Relaxed structures from a DFT study of Mg at the Σ3 (112)[1-10] symmetric tilt grain boundary in fcc Cu

They can include metastable forms and reference structures, such as a clean host or a free molecule. Learned potentials proposed many of the starting structures, and made any amorphous part.

A periodic cell (Cu231Mg), relaxed in r2SCAN with the first 20 atoms held:
232
Lattice="5.0567 6.1932 0 -5.0567 6.1932 0 0 0 42.5377" pbc="T T T"
Cu 0 0.061 0.922
Cu -1.264 4.151 0.874
Cu 1.264 4.15 0.874
Cu -2.528 6.254 0.922
Cu 0 6.254 0.922
Cu 2.528 6.254 0.922
Cu -1.264 10.344 0.874
Cu 1.264 10.344 0.874
Cu -2.529 3.63 40.982
Cu 0 3.63 40.982
Cu 2.529 3.63 40.982
Cu 0 9.823 40.982
Cu -3.793 5.758 41.424
Cu -1.264 5.758 41.424
Cu 1.264 5.758 41.424
Cu 3.793 5.758 41.424
Cu -1.264 1.926 42.401
Cu 1.264 1.926 42.401
Cu -1.264 8.119 42.401
Cu 1.264 8.119 42.401
Cu 0.001 2.328 2.022
Cu -2.527 8.521 2.022
Cu 0.002 8.521 2.022
Cu 2.53 8.521 2.022
Cu -3.791 6.578 2.954
Cu -1.263 6.578 2.955
Cu 1.266 6.578 2.955
Cu 3.794 6.578 2.955
Cu -2.525 4.493 3.234
Cu 0.003 4.493 3.233
Cu 2.531 4.493 3.234
Cu 0.003 10.687 3.234
Cu -1.262 2.531 4.204
Cu 1.267 2.531 4.205
Cu -1.262 8.724 4.205
Cu 1.267 8.724 4.205
Cu 0.002 0.481 5.025
Cu -2.527 6.674 5.025
Cu 0.002 6.674 5.025
Cu 2.53 6.674 5.025
Cu -1.263 4.61 5.549
Cu 1.265 4.61 5.549
Cu -1.263 10.803 5.549
Cu 1.265 10.803 5.549
Cu 0.001 2.575 6.389
Cu -2.528 8.768 6.389
Cu 0.001 8.768 6.389
Cu 2.529 8.768 6.389
Cu -3.793 6.697 7.149
Cu -1.265 6.697 7.149
Cu 1.264 6.697 7.149
Cu 3.792 6.696 7.149
Cu -2.53 4.636 7.791
Cu -0.002 4.636 7.791
Cu 2.526 4.636 7.792
Cu -0.002 10.829 7.792
Cu -1.266 2.582 8.572
Cu 1.262 2.582 8.572
Cu -1.266 8.775 8.572
Cu 1.263 8.775 8.572
Cu -0.003 0.514 9.31
Cu -2.531 6.707 9.309
Cu -0.003 6.708 9.309
Cu 2.526 6.708 9.31
Cu -1.268 4.647 9.999
Cu 1.26 4.647 10
Cu 3.788 4.647 10.001
Cu 1.26 10.84 10.001
Cu -0.005 2.587 10.757
Cu -2.533 8.78 10.756
Cu -0.003 8.78 10.756
Cu 2.525 8.78 10.757
Cu -3.798 6.717 11.486
Cu -1.269 6.716 11.484
Cu 1.26 6.717 11.486
Cu 3.788 6.717 11.489
Cu -2.533 4.653 12.191
Cu -0.008 4.654 12.191
Cu 2.521 4.654 12.192
Cu -0.005 10.847 12.192
Cu -1.271 2.592 12.949
Cu 1.256 2.592 12.947
Cu -1.27 8.785 12.943
Cu 1.26 8.786 12.947
Cu -0.006 0.53 13.67
Cu -2.535 6.723 13.664
Cu -0.008 6.723 13.664
Cu 2.52 6.723 13.67
Cu -3.794 4.659 14.374
Cu -1.272 4.659 14.379
Cu 1.25 4.659 14.373
Cu 3.785 4.659 14.372
Cu -2.537 8.789 15.14
Cu -0.008 8.789 15.14
Cu -0.011 2.597 15.15
Cu 2.523 8.791 15.151
Cu -3.797 6.734 15.847
Cu -1.273 6.729 15.844
Cu 1.251 6.734 15.847
Cu 3.784 6.734 15.851
Cu 2.507 4.664 16.531
Cu 0.001 10.857 16.532
Cu -2.534 4.664 16.561
Cu -0.013 4.664 16.561
Cu -1.275 8.785 17.346
Cu -1.275 2.61 17.385
Cu 1.247 2.603 17.353
Cu 1.26 8.796 17.353
Cu -0.008 0.558 18.015
Cu -2.539 6.732 18.021
Cu -0.013 6.732 18.021
Cu 2.514 6.751 18.015
Cu 3.781 4.671 18.645
Cu -1.276 4.676 18.74
Cu 1.269 4.659 18.724
Cu 1.236 10.852 18.724
Cu -2.575 8.791 19.587
Cu 0.022 8.792 19.587
Cu -0.015 2.642 19.678
Cu 2.519 8.836 19.678
Cu 3.78 6.732 20.143
Cu -3.818 6.687 20.151
Cu -1.276 6.744 20.178
Cu 1.265 6.687 20.151
Cu -1.277 4.332 21.124
Cu 1.191 4.328 21.123
Mg -1.277 10.441 21.114
Cu 1.312 10.521 21.122
Cu -1.28 2.116 22.141
Cu 1.286 2.124 22.121
Cu 1.212 8.317 22.121
Cu 0.002 0.032 22.211
Cu -2.553 6.174 22.188
Cu -0.003 6.175 22.189
Cu 2.498 6.225 22.212
Cu -1.279 8.207 22.41
Cu -2.536 3.93 23.312
Cu -0.023 3.93 23.312
Cu 2.483 3.932 23.357
Cu 0.016 10.125 23.358
Cu -3.799 5.892 24.245
Cu -1.279 5.905 24.23
Cu 1.241 5.892 24.245
Cu 3.778 5.886 24.23
Cu -0.017 1.783 24.539
Cu 2.515 7.976 24.538
Cu -2.558 7.974 24.622
Cu -0.001 7.974 24.622
Cu -1.279 3.764 25.504
Cu 1.232 3.763 25.528
Cu -1.279 9.956 25.523
Cu 1.268 9.956 25.529
Cu -2.537 5.824 26.323
Cu -0.019 5.824 26.323
Cu 2.514 5.82 26.315
Cu -0.013 12.014 26.315
Cu -1.277 1.691 26.861
Cu 1.245 1.689 26.88
Cu -1.277 7.885 26.893
Cu 1.259 7.882 26.88
Cu -2.535 3.731 27.704
Cu -0.018 3.73 27.704
Cu 2.513 3.729 27.701
Cu -0.009 9.923 27.701
Cu 3.781 5.799 28.447
Cu -3.804 5.799 28.453
Cu -1.275 5.799 28.46
Cu 1.253 5.799 28.453
Cu -0.012 1.665 29.108
Cu -2.54 7.859 29.114
Cu -0.007 7.859 29.114
Cu 2.522 7.859 29.108
Cu -1.274 3.719 29.888
Cu 1.254 3.719 29.883
Cu -1.274 9.912 29.881
Cu 1.256 9.912 29.883
Cu -2.538 5.784 30.62
Cu -0.007 5.784 30.62
Cu 2.521 5.784 30.615
Cu -0.009 11.977 30.615
Cu -1.271 1.65 31.315
Cu 1.256 1.651 31.315
Cu -1.271 7.844 31.316
Cu 1.258 7.844 31.315
Cu -2.536 3.709 32.069
Cu -0.007 3.709 32.069
Cu 2.521 3.709 32.067
Cu -0.007 9.903 32.067
Cu -3.799 5.77 32.795
Cu -1.27 5.77 32.796
Cu 1.259 5.77 32.795
Cu 3.786 5.77 32.794
Cu -0.005 1.639 33.505
Cu -2.534 7.833 33.504
Cu -0.005 7.833 33.504
Cu 2.523 7.832 33.505
Cu -1.269 3.698 34.259
Cu 1.26 3.699 34.259
Cu -1.269 9.892 34.258
Cu 1.259 9.892 34.259
Cu -2.533 5.759 34.975
Cu -0.003 5.759 34.975
Cu 2.525 5.759 34.974
Cu -0.004 11.952 34.974
Cu -1.267 1.629 35.686
Cu 1.261 1.629 35.686
Cu -1.267 7.822 35.685
Cu 1.261 7.823 35.686
Cu -2.531 3.689 36.461
Cu -0.003 3.688 36.461
Cu 2.526 3.688 36.46
Cu -0.003 9.882 36.46
Cu -3.794 5.744 37.149
Cu -1.266 5.744 37.149
Cu 1.263 5.745 37.149
Cu 3.791 5.745 37.149
Cu -0.001 1.62 37.857
Cu -2.529 7.813 37.856
Cu -0.001 7.813 37.856
Cu 2.528 7.813 37.857
Cu -1.265 3.676 38.684
Cu 1.264 3.676 38.684
Cu -1.265 9.87 38.684
Cu 1.264 9.87 38.684
Cu -2.528 5.727 39.308
Cu 0 5.727 39.308
Cu 2.528 5.727 39.308
Cu 0 11.92 39.308
Cu -1.263 1.61 40.014
Cu 1.266 1.61 40.014
Cu -1.263 7.803 40.014
Cu 1.265 7.803 40.014

A periodic cell (Cu231Mg), relaxed in r2SCAN with the first 20 atoms held:
232
Lattice="5.0567 6.1932 0 -5.0567 6.1932 0 0 0 42.5377" pbc="T T T"
Cu 0 0.061 0.922
Cu -1.264 4.151 0.874
Cu 1.264 4.15 0.874
Cu -2.528 6.254 0.922
Cu 0 6.254 0.922
Cu 2.528 6.254 0.922
Cu -1.264 10.344 0.874
Cu 1.264 10.344 0.874
Cu -2.529 3.63 40.982
Cu 0 3.63 40.982
Cu 2.529 3.63 40.982
Cu 0 9.823 40.982
Cu -3.793 5.758 41.424
Cu -1.264 5.758 41.424
Cu 1.264 5.758 41.424
Cu 3.793 5.758 41.424
Cu -1.264 1.926 42.401
Cu 1.264 1.926 42.401
Cu -1.264 8.119 42.401
Cu 1.264 8.119 42.401
Cu 0.002 2.328 2.023
Cu -2.527 8.521 2.023
Cu 0.001 8.521 2.023
Cu 2.53 8.521 2.022
Cu -3.791 6.579 2.956
Cu -1.263 6.579 2.956
Cu 1.266 6.579 2.956
Cu 3.794 6.579 2.956
Cu -2.525 4.494 3.235
Cu 0.003 4.494 3.235
Cu 2.531 4.494 3.235
Cu 0.003 10.687 3.235
Cu -1.262 2.532 4.206
Cu 1.267 2.532 4.206
Cu -1.262 8.725 4.207
Cu 1.267 8.725 4.206
Cu 0.002 0.482 5.027
Cu -2.527 6.675 5.027
Cu 0.002 6.675 5.027
Cu 2.53 6.675 5.027
Cu -1.263 4.611 5.551
Cu 1.265 4.611 5.551
Cu -1.263 10.804 5.551
Cu 1.265 10.804 5.551
Cu 0.001 2.576 6.391
Cu -2.528 8.769 6.392
Cu 0.001 8.769 6.392
Cu 2.529 8.769 6.391
Cu -3.793 6.698 7.152
Cu -1.265 6.698 7.152
Cu 1.264 6.698 7.152
Cu 3.792 6.698 7.152
Cu -2.531 4.638 7.794
Cu -0.002 4.638 7.794
Cu 2.526 4.638 7.795
Cu -0.002 10.831 7.795
Cu -1.266 2.584 8.575
Cu 1.262 2.584 8.575
Cu -1.266 8.777 8.576
Cu 1.262 8.777 8.575
Cu -0.004 0.517 9.314
Cu -2.532 6.71 9.313
Cu -0.003 6.71 9.313
Cu 2.526 6.71 9.314
Cu -1.269 4.649 10
Cu 1.26 4.649 10.004
Cu 3.788 4.649 10.005
Cu 1.259 10.842 10.004
Cu -0.005 2.59 10.762
Cu -2.534 8.783 10.761
Cu -0.004 8.783 10.761
Cu 2.525 8.783 10.762
Cu -3.799 6.72 11.491
Cu -1.27 6.72 11.489
Cu 1.26 6.719 11.491
Cu 3.787 6.719 11.494
Cu -2.533 4.656 12.192
Cu -0.008 4.657 12.192
Cu 2.521 4.657 12.198
Cu -0.006 10.85 12.198
Cu -1.271 2.593 12.957
Cu 1.255 2.595 12.953
Cu -1.271 8.79 12.95
Cu 1.26 8.788 12.953
Cu -0.008 0.534 13.679
Cu -2.536 6.728 13.669
Cu -0.008 6.727 13.669
Cu 2.522 6.727 13.678
Cu -3.795 4.664 14.373
Cu -1.272 4.658 14.375
Cu 1.249 4.664 14.373
Cu 3.784 4.664 14.382
Cu -2.538 8.796 15.148
Cu -0.008 8.795 15.148
Cu -0.007 2.6 15.163
Cu 2.518 8.793 15.163
Cu -1.274 6.728 15.842
Cu -3.796 6.742 15.855
Cu 1.248 6.741 15.855
Cu 3.783 6.736 15.866
Cu 2.504 4.674 16.544
Cu 0.004 10.867 16.544
Cu -2.531 4.668 16.551
Cu -0.018 4.668 16.551
Cu -1.276 2.613 17.38
Cu 1.279 2.62 17.384
Cu -1.275 8.764 17.353
Cu 1.227 8.813 17.384
Cu 0.006 0.59 18.023
Cu -2.534 6.74 18.03
Cu -0.018 6.74 18.03
Cu 2.5 6.783 18.023
Cu -3.736 4.649 18.722
Cu -1.276 4.648 18.736
Cu 1.184 4.649 18.722
Mg 3.78 4.662 18.824
Cu -0.003 2.629 19.684
Cu -2.552 8.745 19.75
Cu 2.507 8.822 19.684
Cu -0.001 8.746 19.75
Cu -3.832 6.647 20.153
Cu -1.276 6.649 20.166
Cu 1.28 6.647 20.153
Cu 3.781 6.791 20.205
Cu -1.277 4.26 21.138
Cu 1.274 4.274 21.124
Cu 1.228 10.467 21.124
Cu -1.277 10.414 21.261
Cu 1.247 2.054 22.178
Cu -2.553 6.129 22.172
Cu -0.003 6.129 22.171
Cu 2.517 6.14 22.189
Cu 1.25 8.247 22.178
Cu -0.016 12.334 22.189
Cu -1.28 2.059 22.254
Cu -1.28 8.207 22.251
Cu -2.548 3.907 23.313
Cu -0.011 3.907 23.313
Cu 2.497 3.892 23.347
Cu 0.001 10.085 23.348
Cu -3.806 5.873 24.227
Cu -1.279 5.878 24.212
Cu 1.247 5.873 24.227
Cu 3.777 5.87 24.228
Cu -0.013 1.762 24.572
Cu -2.546 7.95 24.588
Cu -0.014 7.95 24.588
Cu 2.51 7.955 24.572
Cu -1.28 3.749 25.502
Cu 1.242 3.746 25.517
Cu -1.28 9.938 25.517
Cu 1.255 9.94 25.517
Cu -2.54 5.81 26.307
Cu -0.017 5.81 26.307
Cu 2.513 5.808 26.31
Cu -0.013 12.002 26.31
Cu -1.277 1.678 26.869
Cu 1.25 1.676 26.876
Cu -1.277 7.87 26.881
Cu 1.252 7.869 26.876
Cu -2.539 3.719 27.695
Cu -0.016 3.719 27.695
Cu 2.514 3.718 27.696
Cu -0.012 9.912 27.696
Cu -3.803 5.788 28.445
Cu -1.276 5.789 28.447
Cu 1.251 5.788 28.445
Cu 3.781 5.789 28.445
Cu -0.011 1.655 29.105
Cu -2.539 7.848 29.109
Cu -0.01 7.848 29.109
Cu 2.519 7.848 29.105
Cu -1.274 3.71 29.879
Cu 1.253 3.71 29.877
Cu -1.274 9.903 29.878
Cu 1.255 9.903 29.877
Cu -2.538 5.775 30.613
Cu -0.009 5.775 30.613
Cu 2.519 5.775 30.611
Cu -0.009 11.969 30.611
Cu -1.272 1.642 31.31
Cu 1.256 1.643 31.311
Cu -1.272 7.836 31.312
Cu 1.257 7.836 31.311
Cu -2.536 3.702 32.063
Cu -0.008 3.702 32.063
Cu 2.52 3.702 32.063
Cu -0.008 9.895 32.063
Cu -3.8 5.764 32.791
Cu -1.271 5.763 32.791
Cu 1.257 5.763 32.791
Cu 3.786 5.764 32.79
Cu -0.006 1.633 33.501
Cu -2.534 7.826 33.501
Cu -0.006 7.826 33.501
Cu 2.523 7.826 33.501
Cu -1.27 3.693 34.255
Cu 1.259 3.693 34.255
Cu -1.27 9.886 34.254
Cu 1.259 9.886 34.255
Cu -2.533 5.754 34.971
Cu -0.004 5.754 34.971
Cu 2.524 5.754 34.971
Cu -0.005 11.947 34.971
Cu -1.268 1.625 35.683
Cu 1.261 1.625 35.683
Cu -1.268 7.818 35.683
Cu 1.261 7.818 35.683
Cu -2.532 3.685 36.458
Cu -0.003 3.685 36.458
Cu 2.525 3.685 36.458
Cu -0.003 9.878 36.458
Cu -3.795 5.741 37.148
Cu -1.267 5.741 37.148
Cu 1.262 5.741 37.147
Cu 3.79 5.741 37.147
Cu -0.001 1.617 37.855
Cu -2.53 7.811 37.855
Cu -0.001 7.811 37.855
Cu 2.527 7.811 37.855
Cu -1.265 3.674 38.683
Cu 1.263 3.675 38.682
Cu -1.265 9.868 38.683
Cu 1.263 9.868 38.682
Cu -2.529 5.725 39.308
Cu 0 5.725 39.307
Cu 2.528 5.725 39.307
Cu 0 11.919 39.307
Cu -1.263 1.609 40.014
Cu 1.265 1.609 40.014
Cu -1.263 7.802 40.013
Cu 1.265 7.802 40.013

A periodic cell (Cu231Mg), relaxed in r2SCAN with the first 20 atoms held:
232
Lattice="5.0567 6.1932 0 -5.0567 6.1932 0 0 0 42.5377" pbc="T T T"
Cu 0 0.061 0.922
Cu -1.264 4.151 0.874
Cu 1.264 4.15 0.874
Cu -2.528 6.254 0.922
Cu 0 6.254 0.922
Cu 2.528 6.254 0.922
Cu -1.264 10.344 0.874
Cu 1.264 10.344 0.874
Cu -2.529 3.63 40.982
Cu 0 3.63 40.982
Cu 2.529 3.63 40.982
Cu 0 9.823 40.982
Cu -3.793 5.758 41.424
Cu -1.264 5.758 41.424
Cu 1.264 5.758 41.424
Cu 3.793 5.758 41.424
Cu -1.264 1.926 42.401
Cu 1.264 1.926 42.401
Cu -1.264 8.119 42.401
Cu 1.264 8.119 42.401
Cu 0.001 2.331 2.022
Cu -2.527 8.524 2.022
Cu 0.001 8.524 2.022
Cu 2.53 8.524 2.022
Cu -3.791 6.587 2.957
Cu -1.263 6.587 2.957
Cu 1.266 6.587 2.957
Cu 3.794 6.587 2.957
Cu -2.525 4.502 3.228
Cu 0.003 4.502 3.229
Cu 2.531 4.502 3.228
Cu 0.003 10.695 3.228
Cu -1.262 2.545 4.205
Cu 1.267 2.546 4.205
Cu -1.262 8.739 4.205
Cu 1.267 8.739 4.205
Cu 0.001 0.501 5.027
Cu -2.527 6.694 5.028
Cu 0.001 6.694 5.028
Cu 2.53 6.694 5.028
Cu -1.263 4.63 5.546
Cu 1.265 4.63 5.545
Cu -1.263 10.823 5.545
Cu 1.265 10.823 5.545
Cu 0.001 2.599 6.39
Cu -2.528 8.792 6.39
Cu 0.001 8.792 6.39
Cu 2.529 8.792 6.39
Cu -3.793 6.723 7.151
Cu -1.265 6.723 7.152
Cu 1.263 6.723 7.151
Cu 3.792 6.723 7.151
Cu -2.531 4.664 7.791
Cu -0.002 4.664 7.791
Cu 2.526 4.664 7.79
Cu -0.002 10.857 7.79
Cu -1.266 2.613 8.573
Cu 1.262 2.612 8.574
Cu -1.266 8.806 8.574
Cu 1.261 8.806 8.574
Cu -0.003 0.547 9.309
Cu -2.531 6.74 9.312
Cu -0.004 6.74 9.312
Cu 2.524 6.74 9.309
Cu -3.798 4.681 10.001
Cu -1.269 4.681 10.001
Cu 1.26 4.681 10
Cu 3.788 4.681 10
Cu -0.004 2.624 10.758
Cu -2.532 8.817 10.761
Cu -0.005 8.817 10.761
Cu 2.523 8.817 10.758
Cu -3.798 6.755 11.486
Cu -1.27 6.755 11.489
Cu 1.259 6.755 11.486
Cu 3.787 6.755 11.481
Cu -2.537 4.694 12.192
Cu -0.005 4.694 12.192
Cu 2.523 4.694 12.194
Cu -0.009 10.887 12.194
Cu -1.271 2.636 12.946
Cu 1.259 2.635 12.952
Cu -1.271 8.828 12.958
Cu 1.256 8.829 12.952
Cu -0.012 0.575 13.659
Cu -2.538 6.769 13.667
Cu -0.006 6.769 13.668
Cu 2.525 6.768 13.66
Cu -3.806 4.705 14.378
Cu -1.273 4.706 14.371
Cu 1.261 4.705 14.378
Cu 3.784 4.703 14.386
Cu -0.009 2.647 15.146
Cu 2.52 8.84 15.146
Cu -2.537 8.841 15.167
Cu -0.01 8.841 15.167
Cu -3.816 6.786 15.831
Cu -1.274 6.785 15.838
Cu 1.268 6.786 15.831
Cu 3.783 6.778 15.842
Cu -2.541 4.717 16.539
Cu -0.009 4.717 16.539
Cu 2.518 4.718 16.568
Cu -0.012 10.911 16.568
Cu -1.276 2.642 17.352
Cu 1.241 2.671 17.383
Cu -1.276 8.853 17.407
Cu 1.264 8.865 17.383
Cu -0.021 0.613 18.018
Cu -2.566 6.806 17.971
Cu 0.014 6.806 17.972
Cu 2.525 6.806 18.018
Cu -1.277 4.677 18.686
Cu 3.78 4.737 18.741
Cu -3.781 4.753 18.725
Cu 1.227 4.753 18.725
Cu -0.025 2.704 19.685
Cu 2.527 8.898 19.685
Cu -2.58 8.952 19.67
Cu 0.025 8.953 19.671
Cu -3.861 6.777 20.157
Mg -1.277 6.769 20.158
Cu 1.306 6.778 20.156
Cu 3.779 6.754 20.171
Cu 1.233 4.423 21.125
Cu -1.278 10.562 21.147
Cu 1.268 10.616 21.125
Cu -1.277 4.351 21.154
Cu 1.261 2.176 22.095
Cu 1.237 8.37 22.096
Cu -0.015 0.055 22.229
Cu -1.279 2.143 22.157
Cu 2.514 6.249 22.229
Cu -2.565 6.246 22.265
Cu 0.009 6.246 22.266
Cu -1.279 8.354 22.253
Cu -2.545 3.964 23.311
Cu -0.013 3.964 23.311
Cu 2.5 3.982 23.309
Cu -0.002 10.175 23.31
Cu -3.817 5.896 24.287
Cu -1.28 5.899 24.275
Cu 1.258 5.895 24.287
Cu 3.777 5.899 24.266
Cu -0.016 1.794 24.501
Cu -2.551 7.987 24.517
Cu -0.009 7.987 24.518
Cu 2.513 7.987 24.501
Cu -1.28 3.74 25.499
Cu 1.246 3.739 25.502
Cu -1.28 9.934 25.495
Cu 1.251 9.932 25.502
Cu -2.543 5.781 26.34
Cu -0.015 5.781 26.34
Cu 2.518 5.781 26.342
Cu -0.02 11.974 26.342
Cu -1.278 1.657 26.835
Cu 1.249 1.655 26.836
Cu -1.278 7.849 26.839
Cu 1.252 7.848 26.836
Cu -2.542 3.685 27.689
Cu -0.014 3.685 27.689
Cu 2.515 3.685 27.687
Cu -0.014 9.878 27.687
Cu -3.805 5.757 28.457
Cu -1.277 5.757 28.457
Cu 1.252 5.757 28.457
Cu 3.78 5.758 28.46
Cu -0.011 1.626 29.088
Cu -2.539 7.819 29.088
Cu -0.01 7.819 29.088
Cu 2.518 7.819 29.088
Cu -1.275 3.679 29.874
Cu 1.254 3.679 29.873
Cu -1.275 9.872 29.873
Cu 1.253 9.872 29.873
Cu -2.538 5.748 30.614
Cu -0.01 5.748 30.614
Cu 2.519 5.748 30.615
Cu -0.009 11.941 30.615
Cu -1.272 1.616 31.302
Cu 1.256 1.617 31.301
Cu -1.272 7.81 31.301
Cu 1.256 7.81 31.301
Cu -2.537 3.677 32.06
Cu -0.008 3.677 32.06
Cu 2.52 3.677 32.06
Cu -0.008 9.87 32.06
Cu -3.8 5.741 32.79
Cu -1.271 5.741 32.79
Cu 1.257 5.741 32.79
Cu 3.785 5.741 32.79
Cu -0.006 1.613 33.496
Cu -2.534 7.806 33.495
Cu -0.006 7.806 33.495
Cu 2.522 7.806 33.496
Cu -1.27 3.674 34.252
Cu 1.259 3.674 34.252
Cu -1.27 9.867 34.252
Cu 1.258 9.867 34.252
Cu -2.533 5.737 34.97
Cu -0.005 5.737 34.97
Cu 2.524 5.737 34.97
Cu -0.005 11.93 34.97
Cu -1.268 1.61 35.681
Cu 1.261 1.61 35.68
Cu -1.268 7.803 35.68
Cu 1.26 7.803 35.68
Cu -2.532 3.672 36.456
Cu -0.003 3.672 36.456
Cu 2.525 3.672 36.456
Cu -0.003 9.865 36.456
Cu -3.795 5.73 37.146
Cu -1.267 5.73 37.146
Cu 1.262 5.73 37.146
Cu 3.79 5.73 37.146
Cu -0.001 1.608 37.854
Cu -2.53 7.801 37.854
Cu -0.001 7.801 37.854
Cu 2.527 7.801 37.854
Cu -1.265 3.668 38.681
Cu 1.263 3.668 38.681
Cu -1.265 9.861 38.681
Cu 1.263 9.861 38.681
Cu -2.529 5.72 39.307
Cu 0 5.72 39.307
Cu 2.528 5.72 39.307
Cu 0 11.913 39.307
Cu -1.263 1.606 40.014
Cu 1.265 1.606 40.014
Cu -1.263 7.799 40.013
Cu 1.265 7.799 40.013
